Relaxed structures: Fm-3m Xe(110) on I-42d ZnSnAs2(110)

2 cells of Xe(110) on 1 of ZnSnAs2(110), with [1-12] along [1-11]; the film is strained by −4.3% and −4.4% in the plane and +5.3% along its normal. The learned potential PET-MAD placed the film on the substrate, for up to three pairs of terminations. DFT then relaxed up to 6 Å on each side of the interface, with the rest of the substrate held and the rest of the film rigid, and the same atoms of each slab alone.

The interface (As22Sn11Xe18Zn11), relaxed in r2SCAN+rVV10:
62
Lattice="7.1687 0 0 -2.3937 6.7572 0 0 0 56" pbc="T T F"
As 2.604 0.789 6.847
As 4.857 4.075 6.902
Sn -2.019 6.585 7.53
Zn 2.673 3.09 7.565
Zn 3.506 0.043 9.028
As 1.245 4.325 9.082
Sn -1.184 3.351 9.154
As 5.871 0.737 9.288
As 2.344 0.762 11.117
Sn 2.394 3.385 11.238
As 4.849 4.293 11.344
Zn -2.385 6.745 11.257
As 6.03 0.924 13.204
Sn 3.584 0 13.302
Zn -1.197 3.379 13.302
As 1.136 4.144 13.399
As 4.72 4.144 15.273
Sn 0 0 15.37
Zn 2.388 3.379 15.37
As 2.445 0.924 15.467
As 1.248 4.303 17.341
Zn 3.584 0 17.439
Sn -1.197 3.379 17.439
As 5.917 0.765 17.536
As 2.333 0.765 19.41
Zn 0 0 19.507
Sn 2.388 3.379 19.507
As 4.833 4.303 19.605
As 6.03 0.924 21.478
Sn 3.584 0 21.576
Zn -1.197 3.379 21.576
As 1.136 4.144 21.673
Zn 2.401 3.377 23.627
As 4.737 4.133 23.552
Sn 4.77 6.749 23.633
As 2.449 0.912 23.767
As 1.24 4.376 25.6
Sn -1.175 3.371 25.737
As 5.897 0.756 25.796
Zn 3.51 0.087 25.866
Sn 2.664 3.086 27.332
Zn -2.032 6.577 27.314
As 4.923 4.208 27.978
As 2.493 0.672 28.055
Xe 5.967 0.903 30.401
Xe 1.1 4.35 30.508
Xe 2.32 0.958 32.787
Xe 4.699 4.322 32.788
Xe 5.897 0.957 35.102
Xe 1.109 4.339 35.111
Xe 2.307 0.958 37.386
Xe 4.695 4.337 37.386
Xe 5.891 0.958 39.665
Xe 1.11 4.337 39.665
Xe 2.307 0.958 41.944
Xe 4.695 4.337 41.944
Xe 5.896 0.961 44.29
Xe 1.115 4.34 44.29
Xe 2.298 0.975 46.62
Xe 4.686 4.353 46.62
Xe 5.872 0.965 49.058
Xe 1.091 4.343 49.058

The strained slab of Fm-3m Xe(110) alone (Xe18), relaxed in r2SCAN+rVV10:
18
Lattice="7.1687 0 0 -2.3937 6.7572 0 0 0 32" pbc="T T F"
Xe 5.876 0.965 6.633
Xe 1.099 4.34 6.646
Xe 2.294 0.961 9.033
Xe 4.681 4.341 9.038
Xe 5.884 0.963 11.348
Xe 1.103 4.341 11.346
Xe 2.304 0.962 13.695
Xe 4.691 4.341 13.695
Xe 5.888 0.962 15.974
Xe 1.107 4.341 15.974
Xe 2.304 0.962 18.253
Xe 4.691 4.341 18.253
Xe 5.892 0.965 20.598
Xe 1.111 4.343 20.598
Xe 2.295 0.979 22.929
Xe 4.682 4.357 22.929
Xe 5.869 0.968 25.366
Xe 1.087 4.347 25.366
